Relaxed structures: P-4m2 InGaAs2(112) [zincblende (110)] on P63/mmc MoSe2(0001)

2 cells of InGaAs2(112) on 10 of MoSe2(0001), with [1-10] along [1-100]; the film is strained by −0.6% and −1.8% in the plane and +1.0% along its normal. The learned potential PET-MAD placed the film on the substrate, for up to three pairs of terminations. DFT then relaxed up to 6 Å on each side of the interface, with the rest of the substrate held and the rest of the film rigid, and the same atoms of each slab alone.

The interface (44 As, 22 Ga, 22 In, 40 Mo and 80 Se atoms), relaxed in r2SCAN+rVV10:
208
Lattice="0 5.733 0 -16.5498 0 0 0 0 61.44" pbc="T T F"
Se -14.89 0.955 6.817
Se -11.58 0.955 6.817
Se -8.27 0.955 6.817
Se -4.96 0.955 6.817
Se -1.65 0.955 6.817
Se -16.545 3.822 6.817
Se -13.235 3.822 6.817
Se -9.925 3.822 6.817
Se -6.615 3.822 6.817
Se -3.305 3.822 6.817
Mo -16.547 1.91 8.472
Mo -13.237 1.91 8.472
Mo -9.927 1.91 8.472
Mo -6.617 1.91 8.472
Mo -3.307 1.91 8.472
Mo -14.892 4.777 8.472
Mo -11.582 4.777 8.472
Mo -8.272 4.777 8.472
Mo -4.962 4.777 8.472
Mo -1.652 4.777 8.472
Se -14.892 0.954 10.121
Se -11.582 0.954 10.121
Se -8.273 0.954 10.121
Se -4.963 0.954 10.121
Se -1.653 0.954 10.121
Se -16.547 3.821 10.121
Se -13.237 3.821 10.121
Se -9.928 3.821 10.121
Se -6.617 3.821 10.121
Se -3.308 3.821 10.121
Se -13.24 1.911 13.406
Se -9.93 1.911 13.406
Se -6.62 1.911 13.406
Se -3.31 1.911 13.406
Se 0 1.911 13.406
Se -14.895 4.777 13.406
Se -11.585 4.777 13.406
Se -8.275 4.777 13.406
Se -4.965 4.777 13.406
Se -1.655 4.777 13.406
Mo -14.895 0.956 15.065
Mo -11.585 0.956 15.065
Mo -8.275 0.956 15.065
Mo -4.965 0.956 15.065
Mo -1.655 0.956 15.065
Mo -13.24 3.822 15.065
Mo -9.93 3.822 15.065
Mo -6.62 3.822 15.065
Mo -3.31 3.822 15.065
Mo 0 3.822 15.065
Se -13.24 1.911 16.724
Se -9.93 1.911 16.724
Se -6.62 1.911 16.724
Se -3.31 1.911 16.724
Se 0 1.911 16.724
Se -14.895 4.777 16.724
Se -11.585 4.777 16.724
Se -8.275 4.777 16.724
Se -4.965 4.777 16.724
Se -1.655 4.777 16.724
Se -14.895 0.956 19.969
Se -11.585 0.956 19.969
Se -8.275 0.956 19.969
Se -4.965 0.956 19.969
Se -1.655 0.956 19.969
Se -13.24 3.822 19.969
Se -9.93 3.822 19.969
Se -6.62 3.822 19.969
Se -3.31 3.822 19.969
Se 0 3.822 19.969
Mo -13.24 1.911 21.628
Mo -9.93 1.911 21.628
Mo -6.62 1.911 21.628
Mo -3.31 1.911 21.628
Mo 0 1.911 21.628
Mo -14.895 4.777 21.628
Mo -11.585 4.777 21.628
Mo -8.275 4.777 21.628
Mo -4.965 4.777 21.628
Mo -1.655 4.777 21.628
Se -14.895 0.956 23.287
Se -11.585 0.956 23.287
Se -8.275 0.956 23.287
Se -4.965 0.956 23.287
Se -1.655 0.956 23.287
Se -13.24 3.822 23.287
Se -9.93 3.822 23.287
Se -6.62 3.822 23.287
Se -3.31 3.822 23.287
Se 0 3.822 23.287
Se -13.252 1.897 26.547
Se -9.94 1.903 26.547
Se -0.013 1.908 26.548
Se -14.909 4.779 26.533
Se -11.595 4.779 26.53
Se -8.283 4.784 26.542
Se -4.978 4.792 26.549
Se -1.666 4.788 26.541
Se -6.63 1.918 26.555
Se -3.322 1.92 26.552
Mo -14.909 0.947 28.207
Mo -11.595 0.945 28.208
Mo -8.285 0.955 28.21
Mo -4.976 0.964 28.213
Mo -1.666 0.958 28.21
Mo -13.251 3.819 28.182
Mo -9.943 3.824 28.189
Mo -6.632 3.834 28.205
Mo -3.32 3.84 28.201
Mo -0.01 3.826 28.194
Se -14.897 4.762 29.849
Se -11.603 4.759 29.847
Se -13.254 1.913 29.858
Se -9.939 1.92 29.858
Se -6.631 1.928 29.865
Se -3.321 1.936 29.851
Se -0.013 1.921 29.863
Se -8.299 4.773 29.859
Se -4.976 4.784 29.873
Se -1.657 4.778 29.863
As -11.159 0.533 32.97
As -2.914 0.528 32.956
As -15.585 0.285 33.122
As -7.286 0.291 33.127
In -13.421 1.646 33.594
In -5.146 1.666 33.634
Ga -0.93 1.647 33.77
Ga -9.183 1.651 33.784
As -9.155 3.499 35.338
As -0.883 3.493 35.33
Ga -15.43 4.927 35.334
In -11.329 4.946 35.253
Ga -7.16 4.935 35.343
In -3.044 4.955 35.257
As -13.466 3.457 35.46
As -5.187 3.477 35.483
As -15.385 0.602 37.378
As -7.111 0.609 37.384
As -11.423 0.553 37.531
As -3.145 0.558 37.534
Ga -13.387 2.035 37.49
In -9.288 2.034 37.503
Ga -5.11 2.036 37.497
In -1.007 2.035 37.502
As -13.336 3.473 39.486
As -5.061 3.473 39.486
In -15.486 4.928 39.573
Ga -11.343 4.906 39.579
In -7.212 4.928 39.573
Ga -3.068 4.906 39.579
As -9.355 3.465 39.667
As -1.08 3.465 39.667
As -11.299 0.607 41.587
As -3.024 0.607 41.587
Ga -9.306 2.04 41.68
Ga -1.031 2.04 41.68
In -13.45 2.062 41.674
In -5.175 2.062 41.674
As -15.593 0.598 41.768
As -7.318 0.598 41.768
As -9.262 3.473 43.688
As -0.987 3.473 43.688
Ga -15.544 4.906 43.781
In -11.412 4.928 43.775
Ga -7.269 4.906 43.781
In -3.138 4.928 43.775
As -13.556 3.465 43.869
As -5.281 3.465 43.869
As -15.5 0.607 45.789
As -7.225 0.607 45.789
Ga -13.507 2.04 45.882
Ga -5.232 2.04 45.882
In -9.375 2.062 45.876
In -1.101 2.062 45.876
As -11.519 0.598 45.97
As -3.244 0.598 45.97
As -13.463 3.473 47.89
As -5.188 3.473 47.89
In -15.613 4.928 47.977
Ga -11.47 4.906 47.983
In -7.338 4.928 47.977
Ga -3.195 4.906 47.983
As -9.482 3.465 48.071
As -1.207 3.465 48.071
As -11.413 0.557 50.028
As -3.138 0.557 50.028
In -13.546 2.043 50.05
Ga -9.435 2.024 50.062
In -5.271 2.043 50.05
Ga -1.16 2.024 50.062
As -15.707 0.593 50.177
As -7.432 0.593 50.177
As -9.371 3.478 52.067
As -1.096 3.478 52.067
As -13.673 3.472 52.237
As -5.398 3.472 52.237
Ga -15.658 4.918 52.235
Ga -7.383 4.918 52.235
In -11.523 4.944 52.313
In -3.248 4.944 52.313
Ga -13.632 1.625 53.807
Ga -5.357 1.625 53.807
In -9.427 1.639 53.875
In -1.152 1.639 53.875
As -15.552 0.29 54.448
As -7.277 0.29 54.448
As -11.649 0.51 54.625
As -3.374 0.51 54.625

The strained slab of P-4m2 InGaAs2(112) [zincblende (110)] alone (44 As, 22 Ga and 22 In atoms), relaxed in r2SCAN+rVV10:
88
Lattice="0 5.733 0 -16.5498 0 0 0 0 35.84" pbc="T T F"
As -11.187 0.522 7.071
As -2.912 0.522 7.071
As -15.568 0.277 7.256
As -7.294 0.277 7.255
In -13.419 1.626 7.814
In -5.144 1.626 7.814
Ga -9.203 1.621 7.914
Ga -0.928 1.621 7.914
In -11.322 4.942 9.373
In -3.047 4.941 9.373
As -9.163 3.475 9.471
As -0.888 3.475 9.471
Ga -15.443 4.917 9.47
Ga -7.168 4.918 9.47
As -13.466 3.466 9.632
As -5.192 3.466 9.632
As -15.393 0.594 11.518
As -7.118 0.594 11.518
Ga -13.39 2.022 11.643
In -9.292 2.026 11.647
Ga -5.115 2.022 11.643
In -1.017 2.026 11.647
As -11.425 0.541 11.665
As -3.15 0.541 11.665
As -13.347 3.464 13.628
As -5.072 3.464 13.628
In -15.498 4.92 13.715
Ga -11.354 4.898 13.721
In -7.223 4.92 13.715
Ga -3.079 4.898 13.721
As -9.366 3.456 13.809
As -1.091 3.456 13.809
As -11.31 0.598 15.729
As -3.035 0.598 15.729
Ga -9.317 2.031 15.822
Ga -1.042 2.031 15.822
In -13.461 2.053 15.816
In -5.186 2.053 15.816
As -15.604 0.59 15.91
As -7.329 0.59 15.91
As -9.273 3.464 17.83
As -0.998 3.464 17.83
Ga -15.555 4.898 17.923
In -11.424 4.92 17.917
Ga -7.28 4.898 17.923
In -3.149 4.92 17.917
As -13.567 3.456 18.011
As -5.292 3.456 18.011
As -15.511 0.598 19.931
As -7.236 0.598 19.931
Ga -13.518 2.031 20.024
Ga -5.243 2.031 20.024
In -9.386 2.053 20.018
In -1.112 2.053 20.018
As -11.53 0.59 20.112
As -3.255 0.59 20.112
As -13.474 3.464 22.032
As -5.199 3.464 22.032
In -15.624 4.92 22.119
Ga -11.481 4.898 22.125
In -7.349 4.92 22.119
Ga -3.206 4.898 22.125
As -9.493 3.456 22.213
As -1.218 3.456 22.213
As -11.424 0.548 24.17
As -3.149 0.548 24.17
In -13.557 2.034 24.192
Ga -9.446 2.015 24.203
In -5.282 2.034 24.192
Ga -1.171 2.015 24.203
As -15.718 0.584 24.319
As -7.443 0.584 24.319
As -9.382 3.47 26.209
As -1.107 3.47 26.209
As -13.684 3.464 26.379
As -5.409 3.464 26.379
Ga -15.669 4.91 26.377
Ga -7.395 4.91 26.377
In -11.534 4.936 26.455
In -3.259 4.936 26.455
Ga -13.643 1.616 27.949
Ga -5.368 1.616 27.949
In -9.438 1.63 28.017
In -1.163 1.63 28.017
As -15.563 0.281 28.59
As -7.288 0.281 28.59
As -11.66 0.502 28.767
As -3.385 0.502 28.767
